Relaxed structures from a DFT study of an O vacancy in amorphous In-Zn oxide (In:Zn = 1:1)

They can include metastable forms and reference structures, such as a clean host or a free molecule. Learned potentials proposed many of the starting structures, and made any amorphous part.

A periodic cell (In36O89Zn36, charge +2), relaxed in r2SCAN:
161
Lattice="12.8149 0 0 0 12.8149 0 0 0 12.8149" pbc="T T T"
O 11.16 11.904 0.393
O 1.127 11.599 0.498
In 5.249 12.669 0.531
O 3.073 9.298 0.592
O 6.507 1.549 0.735
In 9.687 10.418 0.677
Zn 4.946 9.023 0.888
O 8.938 3.655 1.079
Zn 7.677 5.132 1.21
In 4.684 5.548 1.243
O 0.659 6.431 1.307
O 5.654 10.809 1.334
O 3.889 3.52 1.431
Zn 11.927 1.936 1.48
O 11.677 3.838 1.531
O 8.345 6.923 1.47
In 8.394 0.909 1.614
In 10.473 7.167 1.555
Zn 12.584 12.303 1.668
O 5.619 7.465 1.769
Zn 2.215 10.522 1.784
O 10.774 9.133 1.942
In 2.367 2.061 2.037
O 8.778 11.735 2.189
O 4.177 0.904 2.3
In 5.581 2.561 2.431
O 6.249 4.609 2.438
O 0.553 1.094 2.492
O 10.24 1.421 2.511
Zn 1.663 7.371 2.666
Zn 7.011 10.96 2.68
In 12.736 5.025 2.844
O 3.395 6.296 2.88
Zn 7.327 7.806 2.858
In 9.903 3.542 2.962
O 1.136 9.191 2.987
O 10.749 5.898 3.124
O 7.282 1.601 3.336
O 1.621 3.587 3.329
Zn 12.041 9.602 3.373
O 2.604 11.581 3.444
O 11.962 11.637 3.368
Zn 4.71 7.53 3.572
Zn 10.226 12.513 3.56
O 7.617 9.47 3.756
Zn 4.221 12.603 3.959
O 11.585 3.49 4.184
O 0.946 6.165 4.279
O 6.032 11.829 4.296
O 8.556 4.439 4.389
In 2.891 4.893 4.357
O 6.415 6.988 4.448
O 4.18 9.126 4.361
Zn 2.416 9.731 4.427
O 4.672 3.663 4.484
In 6.442 4.886 4.472
In 0.833 12.184 4.451
Zn 0.453 2.646 4.61
Zn 9.781 6.093 4.734
O 11.189 9.658 5.112
In 7.355 0.518 5.159
In 9.177 9.711 5.221
O 9.318 12.485 5.262
O 1.061 1.098 5.424
In 5.754 9.974 5.372
O 4.21 0.836 5.728
O 9.182 7.611 5.729
O 1.213 10.512 5.73
Zn 5.005 2.629 6.103
Zn 11.26 3.63 6.087
O 7.041 2.345 6.203
O 2.809 5.654 6.298
O 0.321 3.842 6.389
In 0.64 5.967 6.389
In 8.462 3.902 6.532
O 6.683 5.197 6.542
O 10.221 5.209 6.472
In 7.175 7.336 6.491
O 7.509 9.7 6.479
Zn 12.464 9.55 6.557
Zn 2.476 0.999 6.663
O 10.064 2.397 7.011
O 4.57 10.682 6.982
O 12.345 7.598 7.122
In 10.212 0.287 7.186
O 5.37 8.066 7.193
Zn 2.58 10.501 7.244
Zn 4.941 12.525 7.197
O 6.949 12.704 7.214
Zn 3.651 7.207 7.277
In 10.334 7.001 7.615
O 2.426 8.639 7.739
O 12.206 0.567 7.787
Zn 0.219 2.341 7.759
O 9.719 11.203 7.805
O 2.191 2.665 7.9
Zn 7.786 11.097 7.879
O 2.393 12.326 7.923
O 5.049 3.04 8.012
Zn 2.582 4.603 8.124
Zn 5.569 4.95 8.157
O 8.228 6.827 8.231
In 6.85 1.824 8.413
O 12.699 10.142 8.431
O 1.016 5.792 8.547
Zn 5.247 9.515 8.456
O 8.199 3.708 8.598
O 3.925 5.888 8.755
O 4.984 0.528 8.979
In 0.969 8.016 9.036
O 10.152 8.572 9.075
In 0.636 12.174 9.054
O 8.87 0.919 9.176
In 3.451 1.856 9.318
In 9.979 2.727 9.253
O 7.141 9.919 9.327
O 12.055 3.059 9.387
Zn 8.2 8.364 9.4
In 10.828 10.474 9.376
O 10.605 5.839 9.458
Zn 12.377 5.071 9.581
In 8.356 5.427 9.88
O 6.202 5.464 9.976
O 4.599 10.179 10.175
O 1.594 0.979 10.295
Zn 4.761 12.131 10.369
O 11.656 12.132 10.443
O 6.706 2.198 10.565
O 3.747 3.349 10.667
In 4.458 6.648 10.69
O 1.356 10.792 10.662
Zn 7.801 0.412 10.762
Zn 5.592 3.823 10.846
O 12.801 7.583 10.817
O 2.614 7.758 10.756
In 10.699 7.533 10.925
O 8.526 7.218 11.011
In 0.504 2.557 11.133
O 9.38 3.817 11.065
In 6.525 10.028 11.349
In 2.962 9.757 11.398
O 0.225 4.632 11.475
O 6.458 12.1 11.491
O 10.798 9.627 11.605
Zn 10.707 0.437 11.788
O 5.67 8.101 11.857
In 12.528 10.754 11.93
O 3.741 12.204 12.021
Zn 2.011 0.154 12.104
In 1.291 6.462 12.111
In 7.802 2.875 12.235
O 8.908 0.945 12.316
O 11.653 2.066 12.296
Zn 3.176 3.578 12.428
In 10.949 4.219 12.443
O 3.391 5.653 12.357
O 6.402 4.542 12.585
O 10.785 6.276 12.595
Zn 7.511 7.621 12.609
O 1.871 2.088 12.79
O 7.989 9.554 12.752

A periodic cell (In36O89Zn36, charge +2), relaxed in HSE06:
161
Lattice="12.8149 0 0 0 12.8149 0 0 0 12.8149" pbc="T T T"
O 11.159 11.9 0.4
O 1.114 11.625 0.498
In 5.278 12.647 0.53
O 3.09 9.342 0.557
O 6.505 1.511 0.736
In 9.675 10.448 0.7
Zn 4.953 9.038 0.877
O 8.797 3.508 1.199
Zn 7.632 5.065 1.221
In 4.622 5.558 1.303
O 0.719 6.377 1.287
O 5.682 10.812 1.346
O 3.883 3.521 1.436
O 8.308 6.864 1.429
Zn 11.897 1.987 1.468
O 11.592 3.89 1.51
In 10.405 7.168 1.546
In 8.396 0.961 1.639
Zn 12.584 12.329 1.683
O 5.566 7.462 1.778
Zn 2.201 10.531 1.762
O 10.756 9.124 1.912
In 2.361 2.071 2.026
O 8.777 11.778 2.194
O 4.159 0.922 2.312
In 5.582 2.548 2.391
O 0.531 1.149 2.45
O 10.248 1.428 2.529
O 6.189 4.606 2.455
Zn 1.638 7.35 2.676
Zn 7.024 10.967 2.714
In 12.711 5.028 2.825
Zn 7.287 7.758 2.821
O 3.382 6.299 2.933
In 9.886 3.529 2.974
O 1.13 9.182 2.963
O 10.752 5.947 3.121
O 1.612 3.596 3.317
Zn 12.028 9.608 3.344
O 7.224 1.574 3.353
O 2.592 11.578 3.449
O 11.975 11.647 3.383
Zn 4.711 7.529 3.609
O 7.717 9.421 3.636
Zn 10.232 12.538 3.591
Zn 4.224 12.615 3.96
O 11.579 3.512 4.16
O 0.911 6.147 4.272
O 6.035 11.801 4.334
O 8.547 4.416 4.403
In 2.868 4.88 4.372
O 6.421 6.961 4.448
O 4.18 9.125 4.391
Zn 2.409 9.724 4.395
O 4.653 3.7 4.537
In 6.436 4.865 4.483
In 0.836 12.144 4.483
Zn 0.438 2.624 4.567
Zn 9.784 6.053 4.737
In 9.166 9.584 5.128
O 11.166 9.641 5.088
In 7.356 0.521 5.18
O 9.342 12.621 5.296
O 1.055 1.081 5.389
In 5.704 9.983 5.436
O 4.199 0.838 5.741
O 9.166 7.562 5.739
O 1.207 10.473 5.725
Zn 5.012 2.621 6.116
Zn 11.254 3.626 6.069
O 7.055 2.342 6.233
O 2.782 5.677 6.288
O 0.311 3.832 6.374
In 0.624 5.947 6.373
O 7.523 9.704 6.401
O 6.692 5.191 6.546
O 10.22 5.201 6.48
In 7.165 7.314 6.491
Zn 12.437 9.536 6.548
In 8.462 3.902 6.556
Zn 2.451 1.007 6.657
O 10.074 2.426 7.042
O 4.546 10.694 7.024
O 12.335 7.574 7.111
In 10.216 0.319 7.217
O 5.375 8.094 7.154
Zn 4.927 12.539 7.215
O 6.935 12.699 7.224
Zn 3.654 7.216 7.287
Zn 2.548 10.498 7.261
In 10.328 6.981 7.623
O 12.211 0.583 7.794
Zn 0.219 2.361 7.775
O 2.435 8.64 7.79
Zn 7.811 11.078 7.832
O 2.202 2.674 7.901
O 9.727 11.256 7.874
O 2.352 12.328 7.906
O 5.07 3.035 8.029
Zn 2.594 4.624 8.107
Zn 5.588 4.938 8.178
O 8.226 6.827 8.228
In 6.857 1.814 8.421
O 12.698 10.145 8.421
O 1.015 5.787 8.52
Zn 5.245 9.517 8.467
O 8.21 3.737 8.621
O 3.949 5.898 8.755
O 4.957 0.536 8.994
In 0.946 7.989 9.002
O 10.176 8.571 9.057
In 0.629 12.187 9.058
O 8.881 0.959 9.177
In 3.457 1.88 9.319
In 9.978 2.758 9.263
O 7.135 9.9 9.296
O 12.05 3.07 9.406
Zn 8.232 8.37 9.386
In 10.851 10.472 9.386
O 10.61 5.843 9.463
Zn 12.389 5.08 9.572
In 8.358 5.443 9.891
O 6.208 5.47 9.999
O 4.6 10.172 10.196
O 1.603 0.992 10.288
Zn 4.772 12.128 10.384
O 11.673 12.144 10.448
O 6.737 2.185 10.556
O 3.764 3.356 10.665
In 4.474 6.63 10.707
O 1.359 10.798 10.672
Zn 7.817 0.411 10.771
O 0.004 7.527 10.777
O 2.631 7.724 10.782
Zn 5.616 3.8 10.853
In 10.722 7.552 10.913
O 8.558 7.224 10.996
In 0.514 2.546 11.126
O 9.41 3.842 11.098
In 6.548 10.019 11.321
In 2.948 9.726 11.365
O 0.257 4.626 11.466
O 6.48 12.072 11.475
O 10.845 9.637 11.567
Zn 10.72 0.451 11.806
O 5.693 8.108 11.847
In 12.532 10.79 11.931
O 3.77 12.273 12.032
Zn 2.029 0.168 12.105
In 1.318 6.459 12.101
In 7.836 2.857 12.222
O 8.915 0.942 12.327
O 11.665 2.094 12.282
Zn 3.194 3.575 12.426
In 11.039 4.273 12.377
O 3.423 5.652 12.372
O 6.439 4.473 12.569
O 10.811 6.312 12.594
Zn 7.53 7.628 12.58
O 8.033 9.563 12.703
O 1.873 2.109 12.782

A periodic cell (In36O89Zn36, charge +2), relaxed in r2SCAN:
161
Lattice="12.8149 0 0 0 12.8149 0 0 0 12.8149" pbc="T T T"
O 7.941 9.528 0.072
O 1.135 11.542 0.447
O 11.173 11.855 0.353
In 5.247 12.629 0.519
O 3.124 9.274 0.573
O 6.509 1.52 0.716
In 9.701 10.376 0.665
Zn 5.005 9.029 0.879
O 8.953 3.633 1.063
Zn 7.687 5.106 1.199
In 4.703 5.538 1.228
O 0.697 6.391 1.292
O 3.893 3.511 1.424
O 5.626 10.815 1.41
Zn 11.929 1.896 1.49
O 11.692 3.803 1.524
O 8.361 6.891 1.496
In 10.483 7.134 1.548
In 8.395 0.879 1.597
Zn 12.592 12.251 1.614
O 5.657 7.45 1.75
Zn 2.232 10.485 1.749
O 10.807 9.096 1.914
In 2.376 2.035 2.024
O 8.789 11.71 2.175
O 4.186 0.886 2.28
In 5.593 2.544 2.407
O 6.258 4.591 2.429
O 0.574 1.031 2.466
O 10.239 1.4 2.498
Zn 1.679 7.351 2.648
Zn 7.033 10.933 2.703
In 12.745 5.002 2.826
O 3.418 6.287 2.863
Zn 7.366 7.823 2.876
In 9.906 3.525 2.954
O 1.141 9.169 2.954
O 10.76 5.875 3.128
O 7.288 1.587 3.319
O 1.627 3.551 3.322
O 11.96 11.606 3.323
Zn 12.04 9.574 3.362
O 2.612 11.567 3.407
Zn 4.739 7.526 3.544
Zn 10.224 12.47 3.523
O 7.618 9.471 3.836
Zn 4.239 12.571 3.937
O 11.593 3.463 4.172
In 2.903 4.875 4.322
O 0.961 6.131 4.264
O 4.185 9.116 4.322
O 6.037 11.813 4.317
O 8.564 4.433 4.384
O 6.432 6.984 4.448
Zn 2.425 9.725 4.38
In 0.835 12.199 4.368
O 4.684 3.665 4.48
In 6.452 4.889 4.463
Zn 0.467 2.647 4.629
Zn 9.772 6.113 4.727
In 7.353 0.504 5.143
O 11.173 9.637 5.086
O 9.306 12.458 5.221
O 1.033 1.072 5.421
In 9.175 9.774 5.351
In 5.752 9.937 5.385
O 4.203 0.835 5.708
O 1.171 10.494 5.66
O 9.188 7.62 5.761
Zn 5.009 2.619 6.091
Zn 11.248 3.61 6.067
O 7.046 2.326 6.196
O 2.794 5.607 6.279
O 0.307 3.819 6.395
In 0.633 5.93 6.378
In 8.463 3.89 6.522
O 6.698 5.199 6.544
O 10.228 5.203 6.457
In 7.17 7.346 6.513
Zn 12.407 9.56 6.542
Zn 2.473 1.009 6.634
O 7.472 9.68 6.576
O 4.454 10.714 6.867
O 10.058 2.378 6.99
In 10.215 0.265 7.141
O 12.402 7.597 7.103
O 5.306 8.076 7.091
Zn 2.462 10.588 7.135
Zn 3.644 7.112 7.192
Zn 4.953 12.509 7.165
O 6.955 12.679 7.211
In 10.362 6.976 7.604
O 9.768 11.123 7.618
O 12.184 0.559 7.796
Zn 0.214 2.319 7.767
O 2.184 2.657 7.905
O 2.614 8.729 7.871
Zn 7.79 11.103 7.94
O 2.353 12.363 7.924
O 5.054 3.014 8.002
Zn 2.587 4.584 8.152
Zn 5.585 4.914 8.154
O 8.214 6.865 8.265
Zn 4.612 9.388 8.333
In 6.855 1.8 8.402
O 12.682 10.123 8.409
O 1.041 5.807 8.544
O 8.209 3.698 8.591
O 3.947 5.877 8.732
O 4.979 0.497 8.955
In 1.001 8.067 9.034
O 8.892 0.872 9.148
O 10.272 8.505 9.058
In 0.601 12.145 9.052
In 9.985 2.699 9.239
In 3.429 1.798 9.307
In 10.724 10.466 9.339
O 12.061 3.043 9.391
O 10.618 5.8 9.444
Zn 8.292 8.393 9.412
Zn 12.406 5.056 9.574
O 7.868 10.208 9.654
In 8.368 5.422 9.882
O 6.211 5.431 9.975
O 4.716 10.129 10.094
O 1.579 0.937 10.3
Zn 4.825 12.094 10.345
O 11.629 12.067 10.415
O 6.72 2.153 10.544
O 3.753 3.299 10.649
O 1.37 10.705 10.61
Zn 7.824 0.348 10.745
In 4.495 6.646 10.675
O 2.67 7.774 10.744
Zn 5.599 3.78 10.828
O 0.033 7.576 10.82
In 10.744 7.492 10.924
O 8.56 7.203 11.029
In 0.518 2.535 11.137
O 9.388 3.786 11.053
In 6.637 10.003 11.313
In 3.038 9.781 11.389
O 0.255 4.611 11.465
O 6.456 12.075 11.518
O 10.784 9.574 11.61
Zn 10.721 0.399 11.775
O 5.714 8.105 11.829
In 12.534 10.673 11.88
O 3.746 12.102 11.979
Zn 2.029 0.113 12.091
In 1.333 6.446 12.096
In 7.812 2.838 12.216
O 8.918 0.912 12.298
O 11.668 2.027 12.294
O 3.423 5.632 12.33
Zn 3.203 3.553 12.415
In 10.954 4.178 12.438
O 6.414 4.502 12.573
O 10.814 6.234 12.594
Zn 7.534 7.599 12.628
O 1.905 2.045 12.776

A periodic cell (In36O89Zn36, charge +2), relaxed in HSE06:
161
Lattice="12.8149 0 0 0 12.8149 0 0 0 12.8149" pbc="T T T"
O 7.988 9.536 0.004
O 11.168 11.862 0.362
O 1.121 11.573 0.458
In 5.271 12.61 0.515
O 3.123 9.304 0.554
O 6.507 1.48 0.715
In 9.691 10.408 0.681
Zn 4.996 9.03 0.873
O 8.805 3.482 1.188
Zn 7.643 5.04 1.216
In 4.642 5.544 1.289
O 0.746 6.346 1.272
O 3.889 3.509 1.431
O 8.321 6.836 1.448
O 5.652 10.809 1.4
Zn 11.908 1.95 1.471
O 11.608 3.854 1.5
In 10.416 7.135 1.536
In 8.401 0.931 1.62
Zn 12.588 12.283 1.635
Zn 2.215 10.498 1.736
O 5.598 7.441 1.766
O 10.771 9.089 1.898
In 2.372 2.044 2.017
O 8.789 11.751 2.18
O 4.17 0.903 2.292
O 0.553 1.087 2.43
In 5.598 2.53 2.36
O 10.255 1.403 2.51
O 6.198 4.586 2.452
Zn 1.653 7.332 2.656
Zn 7.041 10.949 2.715
In 12.72 5.005 2.806
Zn 7.313 7.762 2.833
O 3.399 6.287 2.916
O 1.136 9.161 2.939
In 9.89 3.505 2.966
O 10.761 5.918 3.117
O 7.236 1.564 3.333
O 1.619 3.563 3.307
Zn 12.03 9.581 3.33
O 11.974 11.617 3.342
O 2.605 11.566 3.417
Zn 4.732 7.516 3.59
Zn 10.232 12.501 3.558
O 7.676 9.419 3.713
Zn 4.246 12.59 3.942
O 11.588 3.485 4.15
In 2.878 4.862 4.341
O 0.925 6.115 4.255
O 6.047 11.795 4.339
O 8.556 4.404 4.4
O 4.19 9.113 4.358
Zn 2.425 9.719 4.355
In 0.841 12.161 4.403
O 4.66 3.704 4.544
In 6.446 4.86 4.481
O 6.433 6.951 4.453
Zn 0.454 2.628 4.587
Zn 9.781 6.056 4.728
O 11.15 9.624 5.062
In 7.362 0.513 5.163
In 9.154 9.606 5.202
O 9.342 12.613 5.258
O 1.044 1.061 5.381
In 5.722 9.957 5.424
O 4.2 0.835 5.725
O 1.172 10.459 5.659
O 9.172 7.557 5.754
Zn 5.019 2.609 6.108
Zn 11.25 3.605 6.053
O 7.063 2.33 6.224
O 2.77 5.643 6.27
O 0.308 3.813 6.377
In 0.617 5.92 6.359
O 10.235 5.193 6.467
In 7.162 7.321 6.515
Zn 12.394 9.538 6.525
O 7.504 9.678 6.47
Zn 2.455 1.008 6.633
In 8.469 3.892 6.551
O 6.707 5.19 6.552
O 4.449 10.714 6.903
O 10.075 2.409 7.029
O 12.382 7.575 7.088
O 5.328 8.086 7.104
In 10.23 0.301 7.173
Zn 3.656 7.121 7.212
Zn 2.446 10.566 7.156
Zn 4.945 12.516 7.186
O 6.945 12.68 7.214
In 10.354 6.959 7.614
O 9.789 11.194 7.718
O 12.207 0.575 7.798
Zn 0.222 2.343 7.78
O 2.203 2.666 7.903
O 2.615 8.715 7.9
Zn 7.826 11.081 7.874
O 2.329 12.35 7.902
O 5.082 3.006 8.025
Zn 2.593 4.606 8.126
Zn 5.605 4.906 8.179
O 8.229 6.849 8.251
In 6.871 1.787 8.409
Zn 4.632 9.395 8.36
O 12.717 10.115 8.396
O 1.039 5.808 8.512
O 8.226 3.724 8.617
O 3.964 5.877 8.741
O 4.959 0.499 8.975
In 0.989 8.036 9.001
O 10.276 8.516 9.043
In 0.616 12.168 9.057
O 8.897 0.918 9.16
In 3.46 1.842 9.303
In 9.988 2.729 9.253
In 10.803 10.458 9.336
O 12.062 3.058 9.407
Zn 8.303 8.383 9.398
O 10.628 5.809 9.452
Zn 12.419 5.072 9.565
O 7.671 10.126 9.55
In 8.375 5.434 9.89
O 6.221 5.445 9.998
O 4.669 10.124 10.128
O 1.606 0.957 10.289
Zn 4.813 12.088 10.36
O 11.66 12.089 10.418
O 6.75 2.15 10.539
O 1.368 10.73 10.633
O 3.775 3.313 10.657
In 4.504 6.63 10.695
Zn 7.824 0.356 10.759
Zn 5.626 3.77 10.841
O 0.045 7.519 10.772
O 2.676 7.741 10.774
In 10.761 7.518 10.911
O 8.592 7.201 11.013
In 0.534 2.525 11.123
O 9.425 3.813 11.091
In 6.62 9.998 11.3
In 3.005 9.755 11.376
O 0.287 4.605 11.457
O 6.463 12.056 11.505
O 10.832 9.594 11.574
Zn 10.731 0.419 11.787
O 5.723 8.105 11.829
In 12.536 10.726 11.891
O 3.762 12.148 12.003
Zn 2.047 0.132 12.094
In 1.354 6.451 12.087
In 7.849 2.825 12.205
O 8.925 0.91 12.308
O 11.687 2.055 12.276
Zn 3.213 3.556 12.417
In 11.058 4.238 12.365
O 3.447 5.634 12.351
O 6.447 4.437 12.564
O 10.843 6.276 12.59
Zn 7.549 7.607 12.591
O 1.905 2.068 12.771

A periodic cell (In36O89Zn36, charge +2), relaxed in r2SCAN:
161
Lattice="12.8149 0 0 0 12.8149 0 0 0 12.8149" pbc="T T T"
O 11.1 11.824 0.412
O 1.079 11.555 0.47
In 5.214 12.684 0.494
O 3.052 9.284 0.59
O 6.483 1.553 0.712
Zn 4.93 9.028 0.873
In 9.659 10.337 0.871
O 8.94 3.648 1.06
Zn 7.689 5.144 1.184
In 4.681 5.558 1.23
O 0.633 6.451 1.309
O 5.626 10.824 1.294
O 3.867 3.541 1.427
O 8.346 6.937 1.438
Zn 11.938 1.887 1.485
O 11.716 3.781 1.529
In 10.501 7.239 1.513
In 8.378 0.917 1.598
Zn 12.546 12.26 1.638
O 5.603 7.468 1.749
Zn 2.19 10.52 1.763
In 2.352 2.066 2.037
O 8.733 11.761 2.244
O 4.165 0.919 2.275
In 5.569 2.583 2.401
O 6.254 4.626 2.422
O 10.44 9.079 2.404
O 0.57 1.031 2.496
O 10.233 1.427 2.479
Zn 1.649 7.376 2.671
Zn 6.95 10.999 2.664
In 12.715 5.026 2.834
Zn 7.32 7.789 2.828
O 3.38 6.307 2.871
In 9.908 3.545 2.95
O 1.097 9.196 2.981
O 10.726 5.878 3.061
O 7.264 1.643 3.306
O 1.611 3.571 3.346
Zn 12.029 9.594 3.446
O 2.597 11.594 3.406
O 11.934 11.627 3.353
Zn 4.712 7.525 3.564
Zn 10.229 12.548 3.564
O 7.521 9.475 3.718
Zn 4.201 12.627 3.938
O 11.583 3.498 4.189
In 2.886 4.9 4.344
O 0.929 6.16 4.278
O 4.176 9.131 4.331
O 6.008 11.868 4.281
O 8.563 4.433 4.39
O 6.414 6.985 4.435
Zn 2.422 9.751 4.391
In 0.824 12.221 4.388
O 4.67 3.677 4.472
In 6.453 4.883 4.466
Zn 0.46 2.668 4.658
Zn 9.81 6.085 4.702
In 7.334 0.572 5.131
In 9.168 9.612 5.075
O 11.175 9.727 5.181
O 9.322 12.7 5.23
In 5.754 9.99 5.329
O 0.933 1.076 5.497
O 4.144 0.853 5.715
O 9.183 7.587 5.7
O 1.232 10.544 5.684
Zn 4.968 2.639 6.095
Zn 11.258 3.671 6.087
O 7.017 2.384 6.199
O 2.799 5.639 6.293
O 0.318 3.835 6.412
In 0.632 5.963 6.391
O 7.516 9.679 6.412
In 8.464 3.929 6.535
O 6.688 5.223 6.544
O 10.223 5.245 6.475
In 7.175 7.354 6.487
Zn 12.538 9.525 6.505
Zn 2.416 0.976 6.669
O 10.077 2.452 7.036
O 4.567 10.678 6.953
In 10.188 0.351 7.138
O 12.332 7.604 7.117
O 5.366 8.045 7.218
Zn 2.572 10.497 7.219
Zn 4.909 12.532 7.164
O 6.912 12.72 7.169
Zn 3.648 7.192 7.264
In 10.339 7.03 7.639
O 9.66 11.236 7.628
O 2.401 8.622 7.684
Zn 0.179 2.322 7.793
Zn 7.739 11.092 7.797
O 12.14 0.548 7.927
O 2.154 2.643 7.918
O 2.385 12.31 7.943
O 5.015 3.054 8.001
Zn 2.564 4.586 8.123
Zn 5.554 4.961 8.142
O 8.259 6.899 8.236
In 6.825 1.836 8.392
Zn 5.241 9.519 8.439
O 12.767 10.154 8.357
O 1.004 5.785 8.542
O 8.184 3.73 8.596
O 3.902 5.878 8.755
O 4.964 0.531 8.952
In 1.007 7.996 9.045
O 8.844 0.922 9.145
In 10.858 10.54 9.082
In 0.651 12.142 9.11
O 10.194 8.637 9.221
In 3.432 1.849 9.32
In 9.959 2.728 9.263
O 7.139 9.947 9.301
O 12.034 3.074 9.409
Zn 8.218 8.407 9.449
O 10.594 5.863 9.465
Zn 12.368 5.085 9.609
In 8.351 5.448 9.87
O 6.194 5.482 9.961
O 4.578 10.183 10.152
O 1.557 0.945 10.322
Zn 4.724 12.132 10.338
O 6.683 2.206 10.539
O 11.538 11.907 10.502
Zn 7.779 0.418 10.737
O 3.735 3.334 10.671
In 4.454 6.665 10.677
O 2.615 7.772 10.741
O 1.267 10.691 10.672
Zn 5.576 3.838 10.826
O 12.803 7.532 10.788
O 8.52 7.22 11.019
In 10.705 7.496 11.006
In 0.477 2.546 11.144
O 9.36 3.81 11.057
In 6.514 10.058 11.334
In 2.951 9.774 11.401
O 0.225 4.615 11.491
O 6.414 12.127 11.461
Zn 10.669 0.343 11.819
O 5.662 8.127 11.84
In 12.454 10.569 11.977
O 3.693 12.179 11.996
Zn 1.959 0.135 12.138
In 1.284 6.45 12.116
In 7.775 2.872 12.218
O 8.88 0.94 12.3
O 11.634 1.987 12.291
O 3.381 5.661 12.345
Zn 3.154 3.583 12.425
O 10.98 9.165 12.354
In 10.906 4.151 12.476
O 6.388 4.54 12.574
O 10.755 6.189 12.633
Zn 7.505 7.66 12.606
O 8 9.594 12.71
O 1.854 2.08 12.796

A periodic cell (In36O89Zn36, charge +2), relaxed in HSE06:
161
Lattice="12.8149 0 0 0 12.8149 0 0 0 12.8149" pbc="T T T"
O 11.143 11.896 0.399
O 1.098 11.621 0.497
In 5.263 12.644 0.529
O 3.075 9.339 0.557
O 6.49 1.509 0.736
In 9.659 10.445 0.7
Zn 4.937 9.035 0.876
O 8.785 3.508 1.197
Zn 7.618 5.063 1.221
In 4.609 5.554 1.301
O 0.702 6.374 1.287
O 5.666 10.809 1.346
O 3.868 3.517 1.436
O 8.293 6.862 1.428
Zn 11.884 1.983 1.469
O 11.578 3.886 1.511
In 10.391 7.165 1.545
In 8.381 0.957 1.638
Zn 12.568 12.325 1.682
O 5.551 7.459 1.777
Zn 2.186 10.527 1.761
O 10.741 9.121 1.911
In 2.346 2.067 2.027
O 8.762 11.775 2.194
O 4.144 0.918 2.312
In 5.566 2.545 2.391
O 0.517 1.143 2.45
O 10.233 1.424 2.528
O 6.175 4.603 2.455
Zn 1.623 7.347 2.675
Zn 7.009 10.964 2.714
In 12.695 5.025 2.825
Zn 7.272 7.755 2.821
O 3.367 6.296 2.932
In 9.87 3.525 2.974
O 1.115 9.179 2.962
O 10.737 5.944 3.121
O 1.597 3.592 3.317
Zn 12.013 9.604 3.343
O 7.21 1.571 3.352
O 2.577 11.575 3.448
O 11.959 11.644 3.383
Zn 4.696 7.526 3.607
O 7.703 9.418 3.635
Zn 10.216 12.535 3.591
Zn 4.209 12.611 3.959
O 11.564 3.509 4.161
O 0.896 6.144 4.272
O 6.019 11.797 4.333
O 8.531 4.413 4.402
In 2.854 4.877 4.371
O 6.405 6.958 4.447
O 4.164 9.121 4.392
Zn 2.393 9.721 4.394
O 4.638 3.696 4.536
In 6.42 4.863 4.483
In 0.821 12.143 4.481
Zn 0.424 2.624 4.57
Zn 9.769 6.05 4.737
In 9.15 9.581 5.127
O 11.151 9.638 5.087
In 7.34 0.518 5.18
O 9.326 12.618 5.295
O 1.039 1.078 5.389
In 5.688 9.98 5.436
O 4.184 0.835 5.741
O 9.151 7.559 5.739
O 1.191 10.471 5.723
Zn 4.996 2.618 6.115
Zn 11.238 3.622 6.069
O 7.039 2.339 6.233
O 2.767 5.673 6.288
O 0.295 3.829 6.375
In 0.609 5.944 6.373
O 7.508 9.701 6.4
O 6.677 5.188 6.546
O 10.204 5.198 6.48
In 7.149 7.311 6.491
Zn 12.422 9.533 6.547
In 8.446 3.899 6.555
Zn 2.435 1.003 6.657
O 10.058 2.423 7.042
O 4.53 10.692 7.024
O 12.32 7.571 7.111
In 10.2 0.316 7.217
O 5.359 8.092 7.153
Zn 4.911 12.536 7.215
O 6.92 12.696 7.223
Zn 3.639 7.214 7.286
Zn 2.531 10.495 7.261
In 10.312 6.978 7.622
O 12.195 0.58 7.794
Zn 0.204 2.358 7.776
O 2.419 8.637 7.789
Zn 7.795 11.075 7.831
O 2.186 2.671 7.901
O 9.711 11.253 7.874
O 2.337 12.325 7.907
O 5.054 3.032 8.028
Zn 2.578 4.621 8.107
Zn 5.573 4.935 8.178
O 8.21 6.824 8.228
In 6.841 1.812 8.42
O 12.683 10.142 8.421
O 0.999 5.784 8.52
Zn 5.229 9.514 8.467
O 8.194 3.734 8.62
O 3.933 5.896 8.755
O 4.942 0.533 8.994
In 0.93 7.986 9.002
O 10.161 8.567 9.056
In 0.613 12.184 9.057
O 8.864 0.956 9.177
In 3.441 1.877 9.319
In 9.962 2.755 9.263
O 7.118 9.897 9.295
O 12.034 3.067 9.406
Zn 8.216 8.367 9.386
In 10.835 10.468 9.385
O 10.594 5.84 9.463
Zn 12.373 5.077 9.572
In 8.343 5.44 9.89
O 6.192 5.467 9.998
O 4.584 10.169 10.196
O 1.587 0.989 10.289
Zn 4.756 12.126 10.384
O 11.657 12.141 10.448
O 6.721 2.182 10.556
O 3.748 3.353 10.665
In 4.458 6.627 10.706
O 1.343 10.795 10.671
Zn 7.801 0.408 10.771
O 12.803 7.524 10.777
O 2.615 7.72 10.781
Zn 5.6 3.798 10.853
In 10.706 7.548 10.913
O 8.543 7.221 10.996
In 0.498 2.543 11.126
O 9.393 3.839 11.098
In 6.532 10.016 11.32
In 2.931 9.723 11.364
O 0.24 4.623 11.466
O 6.464 12.069 11.474
O 10.829 9.633 11.566
Zn 10.704 0.447 11.806
O 5.677 8.105 11.846
In 12.516 10.786 11.931
O 3.754 12.272 12.032
Zn 2.013 0.165 12.106
In 1.302 6.455 12.101
In 7.819 2.854 12.222
O 8.9 0.939 12.327
O 11.649 2.09 12.283
Zn 3.178 3.573 12.426
In 11.021 4.268 12.378
O 3.407 5.649 12.372
O 6.422 4.472 12.57
O 10.796 6.308 12.593
Zn 7.514 7.625 12.58
O 8.017 9.56 12.702
O 1.857 2.106 12.782
